Relaxed structures from a DFT study of an adatom of Si on free-standing monolayer 2H-MoSe2

They can include metastable forms and reference structures, such as a clean host or a free molecule. Learned potentials proposed many of the starting structures, and made any amorphous part.

A slab (Mo36Se72Si, charge -2), relaxed in r2SCAN+rVV10:
109
Lattice="19.822 0 0 -9.911 17.1663 0 0 0 19" pbc="T T F"
Se 6.611 1.899 7.135
Se 9.923 1.906 7.134
Se 1.652 4.81 7.11
Se 4.952 4.775 7.133
Se 8.266 4.771 7.128
Se 11.581 4.772 7.147
Se 3.301 7.636 7.142
Se 6.613 7.639 7.132
Se 9.924 7.64 7.147
Se 1.647 10.492 7.141
Se 4.952 10.495 7.131
Se -0.002 13.347 7.142
Se -4.926 16.193 7.122
Se -1.648 16.207 7.145
Se 1.656 16.208 7.133
Se 3.279 1.891 7.195
Se 13.239 1.904 7.164
Se 16.541 1.896 7.196
Se -1.637 4.719 7.216
Se 14.891 4.752 7.178
Se -3.296 7.615 7.17
Se -0.007 7.619 7.165
Se 13.224 7.632 7.163
Se -4.963 10.501 7.172
Se -1.657 10.488 7.152
Se 8.268 10.509 7.161
Se 11.563 10.515 7.176
Se -6.641 13.384 7.217
Se -3.318 13.351 7.168
Se 3.31 13.356 7.152
Se 6.615 13.35 7.174
Se 9.911 13.377 7.204
Se 4.967 16.222 7.182
Se 8.239 16.2 7.242
Se 0.033 1.831 7.332
Se -8.305 16.271 7.327
Mo 4.977 2.874 8.789
Mo 8.269 2.863 8.784
Mo 11.567 2.863 8.8
Mo 14.879 2.853 8.846
Mo 1.697 3.027 8.832
Mo -3.302 5.718 8.84
Mo 0.045 5.723 8.834
Mo 3.285 5.731 8.8
Mo 6.614 5.728 8.782
Mo 9.913 5.721 8.793
Mo 13.227 5.719 8.816
Mo -4.952 8.582 8.821
Mo -1.649 8.593 8.817
Mo 1.65 8.592 8.801
Mo 4.959 8.596 8.789
Mo 8.262 8.583 8.798
Mo 11.569 8.592 8.815
Mo -3.293 11.442 8.819
Mo -0.003 11.442 8.802
Mo 3.304 11.437 8.797
Mo 6.583 11.427 8.809
Mo 9.91 11.45 8.843
Mo 13.211 11.443 8.841
Mo -4.936 14.338 8.839
Mo -1.646 14.299 8.804
Mo 1.646 14.31 8.798
Mo 4.951 14.297 8.824
Mo -6.459 17.123 8.841
Mo -3.304 17.147 8.804
Mo 0.014 17.162 8.791
Mo 3.279 17.153 8.812
Mo 16.5 0.007 8.88
Mo 18.141 2.817 8.906
Mo 8.231 14.281 8.873
Mo 11.526 14.304 8.908
Mo 9.769 17.072 9.001
Se 3.348 1.936 10.443
Se 6.624 1.916 10.445
Se 9.909 1.908 10.445
Se 4.971 4.78 10.443
Se 8.258 4.768 10.441
Se 3.313 7.641 10.448
Se 6.606 7.626 10.443
Se 13.194 1.898 10.472
Se -1.644 4.787 10.505
Se 11.559 4.768 10.456
Se 14.865 4.771 10.491
Se 1.681 4.851 10.546
Se -3.296 7.637 10.481
Se 0.009 7.644 10.471
Se 9.909 7.624 10.455
Se 13.217 7.628 10.47
Se -4.944 10.489 10.481
Se -1.642 10.495 10.473
Se 1.651 10.493 10.457
Se 4.939 10.476 10.462
Se 8.241 10.473 10.47
Se 11.563 10.484 10.491
Se -6.584 13.342 10.511
Se -3.287 13.35 10.474
Se 0.002 13.348 10.458
Se 3.287 13.341 10.459
Se 6.56 13.294 10.494
Se 9.886 13.324 10.548
Se -4.873 16.196 10.545
Se -1.637 16.215 10.451
Se 1.633 16.205 10.465
Se 4.891 16.202 10.49
Se 16.487 1.903 10.563
Se 0.06 2.005 10.582
Se -8.147 16.21 10.587
Se 8.028 16.074 10.69
Si 9.745 17.111 11.89

A slab (Mo36Se72Si, charge -2, net moment 2 μB), relaxed in r2SCAN+rVV10:
109
Lattice="19.822 0 0 -9.911 17.1663 0 0 0 19" pbc="T T F"
Se 3.306 1.9 6.922
Se 6.609 1.901 6.922
Se 9.913 1.9 6.919
Se 13.218 1.903 6.918
Se 16.506 1.915 6.882
Se -1.645 4.765 6.927
Se 1.658 4.758 6.933
Se 4.955 4.762 6.93
Se 8.261 4.766 6.922
Se 11.565 4.767 6.916
Se 14.872 4.768 6.918
Se -3.293 7.628 6.926
Se 0.008 7.617 6.937
Se 3.308 7.625 6.936
Se 6.61 7.628 6.928
Se 9.914 7.63 6.923
Se 13.222 7.631 6.919
Se -4.945 10.487 6.925
Se -1.64 10.485 6.931
Se 1.661 10.485 6.936
Se 4.962 10.489 6.936
Se 8.265 10.494 6.931
Se 11.569 10.492 6.924
Se -6.598 13.349 6.925
Se -3.292 13.345 6.923
Se 0.01 13.344 6.93
Se 3.318 13.35 6.937
Se 6.62 13.351 6.934
Se 9.919 13.353 6.923
Se -8.241 16.202 6.898
Se -4.948 16.206 6.924
Se -1.644 16.205 6.924
Se 1.658 16.204 6.925
Se 4.961 16.208 6.926
Se -0.006 1.905 6.956
Se 8.259 16.219 6.958
Mo 16.498 0.071 8.57
Mo 4.959 2.85 8.58
Mo 18.1 2.842 8.571
Mo 1.683 2.858 8.582
Mo 8.265 2.855 8.575
Mo 11.562 2.86 8.57
Mo 14.878 2.854 8.567
Mo -3.299 5.72 8.577
Mo 0.008 5.71 8.592
Mo 3.307 5.716 8.588
Mo 6.611 5.719 8.58
Mo 9.916 5.719 8.573
Mo 13.215 5.723 8.57
Mo -4.95 8.58 8.578
Mo -1.643 8.579 8.585
Mo 1.656 8.578 8.591
Mo 4.964 8.578 8.587
Mo 8.263 8.582 8.581
Mo 11.571 8.581 8.575
Mo -6.597 11.44 8.578
Mo -3.295 11.442 8.582
Mo 0.008 11.439 8.587
Mo 3.31 11.443 8.591
Mo 6.615 11.444 8.589
Mo 9.922 11.447 8.582
Mo -8.251 14.309 8.577
Mo -4.94 14.297 8.577
Mo -1.645 14.299 8.581
Mo 1.66 14.3 8.585
Mo 4.97 14.304 8.592
Mo 8.279 14.278 8.584
Mo -9.855 17.136 8.579
Mo -6.606 17.156 8.576
Mo -3.295 17.159 8.577
Mo 0.006 17.163 8.577
Mo 3.308 17.163 8.576
Se 3.316 1.896 10.245
Se 6.614 1.9 10.232
Se 9.917 1.905 10.229
Se 13.218 1.91 10.226
Se -1.659 4.752 10.231
Se 1.659 4.758 10.248
Se 4.963 4.759 10.236
Se 8.267 4.764 10.23
Se 11.568 4.765 10.225
Se 14.866 4.764 10.226
Se -3.301 7.624 10.235
Se 0.003 7.619 10.243
Se 3.311 7.624 10.243
Se 6.616 7.624 10.238
Se 9.918 7.625 10.23
Se 13.22 7.625 10.229
Se -4.948 10.486 10.233
Se -1.646 10.487 10.24
Se 1.658 10.487 10.244
Se 4.964 10.486 10.243
Se 8.271 10.489 10.237
Se 11.573 10.488 10.233
Se -6.598 13.349 10.232
Se -3.295 13.347 10.238
Se 0.006 13.348 10.24
Se 6.619 13.35 10.248
Se 9.928 13.346 10.247
Se 3.314 13.354 10.243
Se -8.241 16.203 10.25
Se -4.948 16.206 10.232
Se -1.644 16.209 10.233
Se 1.658 16.213 10.234
Se 4.965 16.227 10.23
Se -0.05 1.869 10.317
Se 16.513 1.91 10.275
Se 8.267 16.274 10.311
Si 18.951 0.494 12.118

A slab (Mo36Se72Si, charge -2), relaxed in r2SCAN+rVV10:
109
Lattice="19.822 0 0 -9.911 17.1663 0 0 0 19" pbc="T T F"
Se 6.576 1.895 7.144
Se 9.901 1.899 7.119
Se 13.22 1.898 7.119
Se 4.929 4.746 7.145
Se -1.651 4.77 7.112
Se 8.245 4.759 7.117
Se 11.558 4.76 7.102
Se 14.868 4.765 7.1
Se -3.299 7.63 7.102
Se 0.01 7.616 7.126
Se 3.301 7.638 7.112
Se 6.596 7.624 7.12
Se 9.902 7.628 7.103
Se 13.213 7.628 7.092
Se -4.953 10.494 7.102
Se -1.642 10.495 7.109
Se 1.661 10.496 7.116
Se 4.962 10.503 7.124
Se 8.255 10.499 7.12
Se 11.561 10.492 7.101
Se -6.606 13.351 7.114
Se -3.31 13.366 7.126
Se 0.01 13.356 7.116
Se 3.325 13.363 7.131
Se 6.627 13.371 7.139
Se -1.645 16.205 7.111
Se 1.667 16.211 7.123
Se 4.982 16.218 7.137
Se -0.01 1.904 7.197
Se 3.287 1.897 7.15
Se 16.539 1.901 7.153
Se 1.656 4.725 7.177
Se 9.916 13.37 7.153
Se -8.267 16.204 7.199
Se -4.991 16.236 7.177
Se 8.361 16.27 7.272
Mo 16.493 0.005 8.824
Mo 4.929 2.845 8.817
Mo -1.668 2.925 8.806
Mo 8.249 2.855 8.777
Mo 11.561 2.857 8.765
Mo 14.855 2.876 8.776
Mo -3.306 5.728 8.764
Mo -0.025 5.718 8.794
Mo 6.598 5.715 8.777
Mo 9.912 5.722 8.76
Mo 13.209 5.725 8.753
Mo 3.311 5.762 8.789
Mo -1.651 8.587 8.764
Mo 1.66 8.593 8.776
Mo 4.948 8.592 8.776
Mo 8.256 8.582 8.766
Mo 11.564 8.575 8.753
Mo 14.863 8.58 8.751
Mo -6.602 11.438 8.765
Mo -3.299 11.441 8.764
Mo 0.01 11.45 8.77
Mo 3.307 11.45 8.78
Mo 9.919 11.426 8.778
Mo 6.61 11.454 8.788
Mo -8.216 14.256 8.807
Mo -4.971 14.286 8.794
Mo -1.639 14.306 8.776
Mo 1.659 14.304 8.779
Mo 4.969 14.313 8.801
Mo 8.256 14.279 8.826
Mo -3.265 17.151 8.789
Mo 0.005 17.155 8.775
Mo 3.314 17.163 8.787
Mo 3.249 0.029 8.859
Mo 0.158 0.092 8.914
Mo 1.65 2.795 8.859
Se 6.613 1.894 10.446
Se 9.912 1.904 10.424
Se 13.207 1.915 10.431
Se 1.667 4.789 10.446
Se 4.947 4.778 10.446
Se 8.261 4.768 10.424
Se 11.562 4.77 10.415
Se 14.852 4.786 10.425
Se -3.311 7.639 10.414
Se -0.003 7.64 10.429
Se 6.606 7.63 10.424
Se 9.913 7.626 10.415
Se 13.213 7.627 10.409
Se -4.951 10.478 10.415
Se -1.648 10.492 10.421
Se 1.653 10.498 10.434
Se 4.956 10.494 10.438
Se 8.262 10.479 10.433
Se 11.573 10.467 10.426
Se -3.295 13.343 10.429
Se 0.007 13.348 10.434
Se 3.307 13.353 10.442
Se -4.929 16.214 10.447
Se -1.627 16.198 10.45
Se 1.656 16.211 10.437
Se 3.316 1.913 10.547
Se 16.493 1.937 10.45
Se -1.679 4.821 10.47
Se 3.303 7.657 10.45
Se -6.575 13.3 10.469
Se 6.594 13.337 10.48
Se 9.925 13.312 10.454
Se 4.937 16.207 10.48
Se 8.269 16.218 10.49
Se -0.024 2.144 10.704
Se -8.064 16.071 10.705
Si 0.301 0.169 11.908

A slab (Mo36Se72Si), relaxed in r2SCAN+rVV10:
109
Lattice="19.822 0 0 -9.911 17.1663 0 0 0 19" pbc="T T F"
Se 6.601 13.334 6.748
Se 4.937 16.214 6.748
Se 0.002 1.938 6.772
Se 3.313 1.913 6.794
Se 6.614 1.909 6.807
Se 9.914 1.909 6.81
Se 13.219 1.905 6.809
Se 16.526 1.882 6.806
Se -1.655 4.764 6.815
Se 1.654 4.777 6.806
Se 4.96 4.774 6.808
Se 8.265 4.772 6.814
Se 11.567 4.769 6.818
Se 14.871 4.764 6.813
Se -3.307 7.625 6.821
Se -0.004 7.628 6.813
Se 3.304 7.631 6.811
Se 6.61 7.631 6.811
Se 9.914 7.633 6.818
Se 13.214 7.629 6.823
Se -4.961 10.49 6.821
Se -1.657 10.487 6.816
Se 1.646 10.486 6.806
Se 4.954 10.485 6.804
Se 8.259 10.494 6.81
Se 11.561 10.496 6.813
Se -3.307 13.348 6.812
Se -0.007 13.348 6.805
Se 3.299 13.349 6.802
Se -6.614 13.351 6.814
Se 9.891 13.369 6.805
Se -8.232 16.198 6.771
Se -4.947 16.21 6.805
Se -1.65 16.211 6.81
Se 1.646 16.213 6.802
Se 8.263 16.214 6.77
Mo 0.026 0.015 8.417
Mo 3.304 0.006 8.448
Mo 1.656 2.858 8.449
Mo 4.987 14.324 8.433
Mo 8.159 14.329 8.421
Mo 6.578 17.067 8.42
Mo 6.61 0.001 8.464
Mo 9.914 0.001 8.466
Mo -1.63 2.844 8.459
Mo 4.96 2.864 8.46
Mo 8.263 2.862 8.468
Mo 11.566 2.855 8.468
Mo 14.874 2.85 8.459
Mo -0.001 5.72 8.468
Mo 3.306 5.724 8.466
Mo 6.61 5.725 8.469
Mo 9.914 5.724 8.474
Mo 13.22 5.717 8.476
Mo 16.518 5.713 8.475
Mo -4.957 8.582 8.479
Mo -1.653 8.58 8.474
Mo 1.65 8.583 8.468
Mo 4.958 8.586 8.467
Mo 8.256 8.588 8.469
Mo 11.561 8.59 8.477
Mo -3.307 11.445 8.474
Mo 0 11.444 8.467
Mo 3.303 11.439 8.458
Mo 13.206 11.449 8.475
Mo 6.6 11.467 8.456
Mo 9.905 11.456 8.46
Mo -8.264 14.333 8.458
Mo -4.958 14.306 8.467
Mo -1.653 14.303 8.467
Mo 1.646 14.307 8.458
Mo 3.319 17.148 8.455
Se 16.531 1.838 10.087
Se 0.011 1.889 10.116
Se 3.305 1.908 10.111
Se 6.608 1.908 10.122
Se 9.914 1.905 10.126
Se 13.226 1.893 10.117
Se -1.649 4.749 10.124
Se 14.874 4.748 10.131
Se 1.653 4.759 10.118
Se 4.957 4.768 10.122
Se 8.261 4.769 10.128
Se 11.566 4.762 10.129
Se -3.303 7.623 10.132
Se 0.001 7.625 10.128
Se 3.304 7.63 10.123
Se 6.607 7.633 10.127
Se 9.908 7.635 10.129
Se 13.213 7.628 10.133
Se -4.961 10.494 10.132
Se -1.651 10.491 10.128
Se 1.654 10.493 10.122
Se 4.956 10.5 10.118
Se 8.253 10.507 10.118
Se 11.549 10.507 10.131
Se -6.623 13.365 10.123
Se -3.308 13.355 10.127
Se 0.003 13.352 10.122
Se 3.321 13.362 10.096
Se 6.598 13.385 10.126
Se 9.858 13.397 10.087
Se -8.268 16.232 10.116
Se -4.963 16.218 10.116
Se -1.651 16.213 10.122
Se 1.66 16.208 10.117
Se 4.98 16.188 10.126
Si 8.404 16.293 10.137
Se 8.337 16.238 12.252

A slab (Mo36Se72Si), relaxed in HSE06:
109
Lattice="19.6876 0 0 -9.8438 17.05 0 0 0 19" pbc="T T F"
Se 6.559 13.245 6.743
Se 4.907 16.107 6.743
Se 0.002 1.924 6.766
Se 3.292 1.9 6.789
Se 6.571 1.896 6.802
Se 9.847 1.896 6.806
Se 13.129 1.891 6.805
Se 16.414 1.864 6.803
Se -1.644 4.729 6.81
Se 1.643 4.745 6.799
Se 4.928 4.742 6.802
Se 8.21 4.739 6.81
Se 11.489 4.736 6.814
Se 14.77 4.73 6.81
Se -3.285 7.572 6.817
Se -0.005 7.575 6.807
Se 3.282 7.58 6.805
Se 6.566 7.579 6.806
Se 9.846 7.581 6.815
Se 13.124 7.577 6.819
Se -4.928 10.418 6.817
Se -1.648 10.415 6.811
Se 1.634 10.414 6.8
Se 4.921 10.414 6.797
Se 8.203 10.424 6.806
Se 11.482 10.425 6.81
Se -6.57 13.261 6.81
Se -3.285 13.257 6.807
Se -0.008 13.257 6.8
Se 3.274 13.256 6.793
Se 9.822 13.282 6.803
Se -8.176 16.089 6.766
Se -4.913 16.1 6.799
Se -1.638 16.102 6.805
Se 1.635 16.104 6.797
Se 8.207 16.104 6.759
Mo 0.025 0.014 8.405
Mo 3.283 0.005 8.436
Mo -1.618 2.821 8.446
Mo 1.646 2.84 8.436
Mo 4.928 2.844 8.447
Mo 14.773 2.828 8.449
Mo 3.281 11.361 8.444
Mo 6.554 11.391 8.444
Mo 9.836 11.379 8.449
Mo -8.209 14.238 8.447
Mo 1.636 14.21 8.444
Mo 4.951 14.225 8.417
Mo 8.096 14.24 8.408
Mo 6.537 16.94 8.407
Mo 3.298 17.03 8.444
Mo 6.566 0.001 8.452
Mo 9.848 0.001 8.454
Mo 8.208 2.842 8.457
Mo 11.488 2.834 8.458
Mo 0 5.68 8.455
Mo 3.284 5.685 8.452
Mo 6.566 5.687 8.457
Mo 9.847 5.685 8.463
Mo 13.131 5.676 8.466
Mo 16.407 5.672 8.463
Mo -1.642 8.521 8.462
Mo 1.638 8.524 8.454
Mo 4.925 8.528 8.454
Mo 8.199 8.531 8.458
Mo 11.482 8.533 8.466
Mo 14.764 8.524 8.467
Mo -3.285 11.367 8.462
Mo -0.001 11.366 8.453
Mo 13.116 11.372 8.463
Mo -4.925 14.209 8.455
Mo -1.642 14.206 8.454
Se 16.421 1.82 10.067
Se 0.014 1.877 10.097
Se 3.283 1.895 10.09
Se 6.563 1.895 10.103
Se 9.847 1.891 10.108
Se 13.137 1.879 10.1
Se -1.636 4.714 10.103
Se 1.643 4.727 10.097
Se 4.923 4.735 10.103
Se 8.204 4.736 10.109
Se 11.488 4.729 10.111
Se 14.774 4.714 10.112
Se -3.28 7.57 10.113
Se 0.001 7.572 10.108
Se 3.282 7.578 10.103
Se 6.562 7.582 10.108
Se 9.84 7.583 10.111
Se 13.123 7.576 10.115
Se -4.927 10.423 10.113
Se -1.64 10.419 10.108
Se 1.642 10.421 10.101
Se 4.921 10.429 10.098
Se 8.196 10.437 10.1
Se 11.47 10.437 10.113
Se -6.579 13.275 10.104
Se -3.285 13.264 10.108
Se 0.003 13.261 10.101
Se 3.297 13.27 10.075
Se 6.549 13.298 10.107
Se 9.788 13.31 10.067
Se -8.211 16.123 10.097
Se -4.928 16.109 10.097
Se -1.639 16.103 10.103
Se 1.649 16.097 10.098
Se 4.948 16.071 10.106
Si 8.361 16.193 10.15
Se 8.293 16.153 12.257

A slab (Mo36Se72Si, charge +2), relaxed in HSE06:
109
Lattice="19.6876 0 0 -9.8438 17.05 0 0 0 19" pbc="T T F"
Se 3.286 1.892 7.133
Se 6.567 1.897 7.112
Se 9.848 1.897 7.113
Se 13.129 1.891 7.134
Se -1.637 4.717 7.137
Se 1.646 4.733 7.124
Se 4.928 4.738 7.116
Se 8.207 4.738 7.113
Se 11.487 4.737 7.116
Se 14.769 4.732 7.124
Se -3.28 7.578 7.123
Se 0.008 7.579 7.123
Se 3.292 7.583 7.125
Se 6.571 7.583 7.135
Se 9.843 7.582 7.134
Se 13.123 7.582 7.124
Se -4.936 10.432 7.137
Se -1.636 10.425 7.123
Se 1.664 10.433 7.139
Se -3.281 13.267 7.124
Se 0.01 13.267 7.125
Se -4.921 16.108 7.133
Se -1.636 16.107 7.116
Se 1.649 16.108 7.135
Se 0.008 1.869 7.166
Se 16.406 1.868 7.167
Se 4.952 10.433 7.168
Se 8.207 10.426 7.175
Se 11.462 10.432 7.167
Se -6.58 13.281 7.166
Se 3.308 13.281 7.168
Se -8.202 16.103 7.173
Se 4.929 16.103 7.175
Se 6.599 13.282 7.267
Se 9.815 13.282 7.266
Se 8.207 16.067 7.266
Mo 3.298 0.01 8.805
Mo 6.572 0.008 8.771
Mo 9.843 0.007 8.772
Mo 13.117 0.009 8.807
Mo 1.656 2.849 8.791
Mo 4.933 2.846 8.771
Mo 8.207 2.844 8.764
Mo 11.482 2.846 8.772
Mo 14.759 2.849 8.791
Mo 18.051 2.83 8.807
Mo -3.28 5.682 8.777
Mo 0.007 5.682 8.777
Mo 3.289 5.684 8.772
Mo 6.569 5.679 8.772
Mo 9.846 5.679 8.772
Mo 13.126 5.684 8.772
Mo -4.922 8.527 8.777
Mo -1.637 8.527 8.771
Mo 1.649 8.527 8.778
Mo 4.927 8.516 8.792
Mo 8.207 8.513 8.807
Mo 11.487 8.515 8.791
Mo -3.279 11.373 8.777
Mo 0.006 11.373 8.778
Mo 3.298 11.376 8.809
Mo 13.117 11.376 8.807
Mo -4.908 14.218 8.791
Mo -1.636 14.214 8.772
Mo 1.635 14.218 8.792
Mo 0.046 -0.001 8.854
Mo 16.369 -0.001 8.855
Mo 6.591 11.335 8.856
Mo 9.824 11.335 8.855
Mo -8.181 14.248 8.854
Mo 4.909 14.248 8.856
Mo 8.208 14.211 8.961
Se 3.31 1.918 10.44
Se 6.575 1.901 10.421
Se 9.84 1.902 10.422
Se 13.105 1.919 10.441
Se -1.637 4.748 10.435
Se 4.93 4.736 10.423
Se 8.207 4.729 10.422
Se 11.485 4.736 10.424
Se 1.652 4.751 10.432
Se 14.762 4.751 10.432
Se 6.56 7.548 10.442
Se 9.855 7.548 10.441
Se -3.276 7.581 10.425
Se 0.002 7.581 10.425
Se 3.278 7.567 10.433
Se 13.137 7.567 10.432
Se -4.909 10.417 10.435
Se -1.637 10.42 10.425
Se 1.636 10.417 10.436
Se -3.262 13.263 10.432
Se -0.011 13.263 10.433
Se -4.887 16.115 10.44
Se -1.637 16.11 10.423
Se 1.614 16.115 10.442
Se 0.031 1.937 10.464
Se 16.384 1.937 10.465
Se 4.905 10.378 10.466
Se 8.208 10.35 10.507
Se 11.511 10.378 10.465
Se -6.509 13.267 10.464
Se 3.237 13.267 10.466
Se -8.137 16.141 10.506
Se 4.864 16.141 10.507
Se 6.449 13.195 10.556
Se 9.968 13.195 10.555
Se 8.208 16.243 10.555
Si 8.209 14.211 11.888

A slab (Mo36Se72Si, charge +1, net moment 1 μB), relaxed in HSE06:
109
Lattice="19.6876 0 0 -9.8438 17.05 0 0 0 19" pbc="T T F"
Se 0.007 1.895 7.045
Se 3.285 1.906 7.026
Se 6.567 1.909 7.014
Se 9.848 1.909 7.017
Se 13.129 1.905 7.034
Se -1.637 4.737 7.032
Se 1.645 4.749 7.02
Se 14.769 4.748 7.024
Se 4.927 4.75 7.014
Se 8.208 4.751 7.014
Se 11.488 4.751 7.018
Se -3.278 7.591 7.022
Se 0.006 7.592 7.021
Se 3.287 7.594 7.02
Se 6.57 7.594 7.026
Se 9.847 7.595 7.027
Se 13.125 7.596 7.023
Se -4.926 10.439 7.029
Se -1.636 10.436 7.022
Se 1.657 10.442 7.032
Se 4.94 10.439 7.045
Se 11.475 10.443 7.046
Se -6.572 13.283 7.046
Se -3.282 13.278 7.023
Se 0.006 13.279 7.024
Se -4.921 16.118 7.027
Se -1.636 16.118 7.018
Se 1.648 16.12 7.034
Se 16.406 1.894 7.055
Se 8.21 10.44 7.053
Se 3.297 13.287 7.055
Se 6.586 13.292 7.13
Se 9.816 13.294 7.112
Se -8.203 16.113 7.053
Se 4.926 16.118 7.057
Se 8.203 16.093 7.13
Mo 0.038 0.024 8.72
Mo 3.294 0.018 8.688
Mo 6.569 0.017 8.669
Mo 9.844 0.019 8.673
Mo 13.122 0.019 8.699
Mo 16.371 0.015 8.732
Mo -1.635 2.848 8.696
Mo 1.652 2.862 8.68
Mo 4.93 2.858 8.668
Mo 8.207 2.857 8.665
Mo 11.483 2.858 8.673
Mo 14.761 2.864 8.686
Mo -3.279 5.697 8.675
Mo 0.006 5.697 8.673
Mo 3.288 5.697 8.668
Mo 6.568 5.694 8.668
Mo 9.847 5.695 8.67
Mo 13.127 5.699 8.672
Mo -4.919 8.54 8.674
Mo -1.636 8.54 8.67
Mo 1.647 8.539 8.673
Mo 4.925 8.531 8.68
Mo 8.209 8.531 8.688
Mo 11.488 8.536 8.682
Mo 6.576 11.347 8.72
Mo -6.561 11.383 8.691
Mo -3.277 11.383 8.674
Mo 0.004 11.384 8.675
Mo 3.294 11.384 8.696
Mo 9.846 11.37 8.721
Mo -8.19 14.23 8.721
Mo -4.915 14.226 8.682
Mo -1.638 14.225 8.672
Mo 1.634 14.228 8.686
Mo 4.906 14.258 8.732
Mo 8.21 14.222 8.815
Se 3.3 1.922 10.329
Se 6.57 1.913 10.319
Se 9.84 1.914 10.322
Se 13.112 1.926 10.337
Se 4.929 4.75 10.319
Se 8.206 4.747 10.319
Se -1.635 4.759 10.329
Se 1.651 4.76 10.325
Se 11.485 4.752 10.322
Se 14.764 4.764 10.329
Se -3.276 7.594 10.323
Se 0.004 7.593 10.322
Se 3.281 7.582 10.325
Se 6.563 7.574 10.329
Se 9.852 7.576 10.33
Se 13.133 7.588 10.326
Se -4.911 10.43 10.329
Se -1.637 10.433 10.323
Se 1.638 10.429 10.329
Se -3.272 13.276 10.326
Se -0.01 13.275 10.329
Se -4.901 16.123 10.33
Se -1.639 16.121 10.322
Se 1.622 16.124 10.337
Se 0.027 1.942 10.35
Se 16.39 1.943 10.352
Se 4.909 10.398 10.35
Se 8.215 10.391 10.368
Se 11.505 10.413 10.35
Se 6.473 13.224 10.413
Se 9.915 13.237 10.406
Se -6.531 13.273 10.35
Se 3.246 13.277 10.352
Se -8.158 16.133 10.367
Se 4.888 16.14 10.391
Se 8.205 16.225 10.413
Si 7.842 14.435 11.986

A slab (Mo36Se72Si, charge +1, net moment 1 μB), relaxed in HSE06:
109
Lattice="19.6876 0 0 -9.8438 17.05 0 0 0 19" pbc="T T F"
Se 3.275 1.898 7.049
Se 6.559 1.901 7.021
Se 9.843 1.901 7.009
Se 13.128 1.901 7.021
Se 16.412 1.898 7.048
Se -1.64 4.725 7.041
Se 1.639 4.725 7.041
Se 4.92 4.739 7.022
Se 8.203 4.742 7.009
Se 11.484 4.742 7.009
Se 14.767 4.739 7.021
Se -3.281 7.578 7.018
Se 0 7.573 7.024
Se 3.28 7.578 7.018
Se 6.563 7.583 7.013
Se 9.843 7.583 7.011
Se 13.124 7.583 7.013
Se -4.925 10.425 7.019
Se -1.643 10.424 7.017
Se 1.643 10.424 7.017
Se 4.925 10.425 7.019
Se 8.207 10.426 7.028
Se 11.48 10.426 7.028
Se -6.578 13.271 7.049
Se -3.294 13.273 7.027
Se 0 13.268 7.016
Se 3.294 13.273 7.028
Se 6.578 13.271 7.05
Se -4.933 16.118 7.041
Se -1.643 16.109 7.015
Se 1.643 16.109 7.015
Se 4.933 16.118 7.041
Se 0 1.863 7.107
Se 9.843 13.266 7.051
Se -8.227 16.118 7.126
Se 8.226 16.118 7.126
Mo 3.306 0.03 8.716
Mo 6.571 0.008 8.676
Mo 9.844 0.008 8.663
Mo 13.116 0.008 8.676
Mo 16.381 0.03 8.716
Mo 8.206 2.85 8.663
Mo 11.481 2.849 8.663
Mo 1.651 2.851 8.716
Mo 4.929 2.853 8.683
Mo 14.758 2.853 8.683
Mo 18.036 2.851 8.715
Mo -3.285 5.689 8.676
Mo 0 5.685 8.686
Mo 3.285 5.689 8.677
Mo 6.565 5.689 8.664
Mo 9.844 5.688 8.66
Mo 13.122 5.689 8.664
Mo -4.923 8.528 8.666
Mo -1.642 8.529 8.668
Mo 1.641 8.529 8.669
Mo 4.922 8.528 8.666
Mo 8.204 8.524 8.667
Mo 11.483 8.524 8.667
Mo -6.561 11.361 8.681
Mo -3.284 11.371 8.67
Mo 0 11.373 8.665
Mo 3.283 11.371 8.67
Mo 6.561 11.361 8.681
Mo 9.844 11.363 8.693
Mo -4.928 14.219 8.691
Mo -1.641 14.216 8.668
Mo 1.64 14.216 8.668
Mo 4.928 14.22 8.691
Mo 8.223 14.179 8.727
Mo 11.464 14.178 8.726
Mo -0.001 0.01 8.812
Se 6.58 1.906 10.324
Se 9.844 1.903 10.314
Se 13.107 1.906 10.324
Se 8.207 4.743 10.313
Se 11.48 4.743 10.313
Se -1.651 4.767 10.345
Se 1.651 4.766 10.345
Se 4.934 4.754 10.325
Se 14.753 4.754 10.325
Se -3.284 7.588 10.321
Se 0 7.591 10.324
Se 3.283 7.588 10.321
Se 6.563 7.579 10.317
Se 9.844 7.574 10.316
Se 13.124 7.579 10.316
Se -4.915 10.413 10.324
Se -1.639 10.425 10.318
Se 1.639 10.425 10.318
Se 4.914 10.413 10.324
Se 8.197 10.402 10.331
Se 11.49 10.402 10.331
Se -6.544 13.232 10.346
Se 6.544 13.232 10.346
Se -3.274 13.263 10.324
Se 0 13.266 10.317
Se 3.274 13.263 10.325
Se -4.882 16.111 10.346
Se -1.629 16.109 10.32
Se 1.629 16.109 10.32
Se 4.881 16.111 10.346
Se 3.314 1.928 10.363
Se 16.373 1.929 10.362
Se -0.001 1.978 10.402
Se 9.844 13.221 10.385
Se -8.114 16.052 10.408
Se 8.114 16.053 10.41
Si 9.847 16.615 11.991
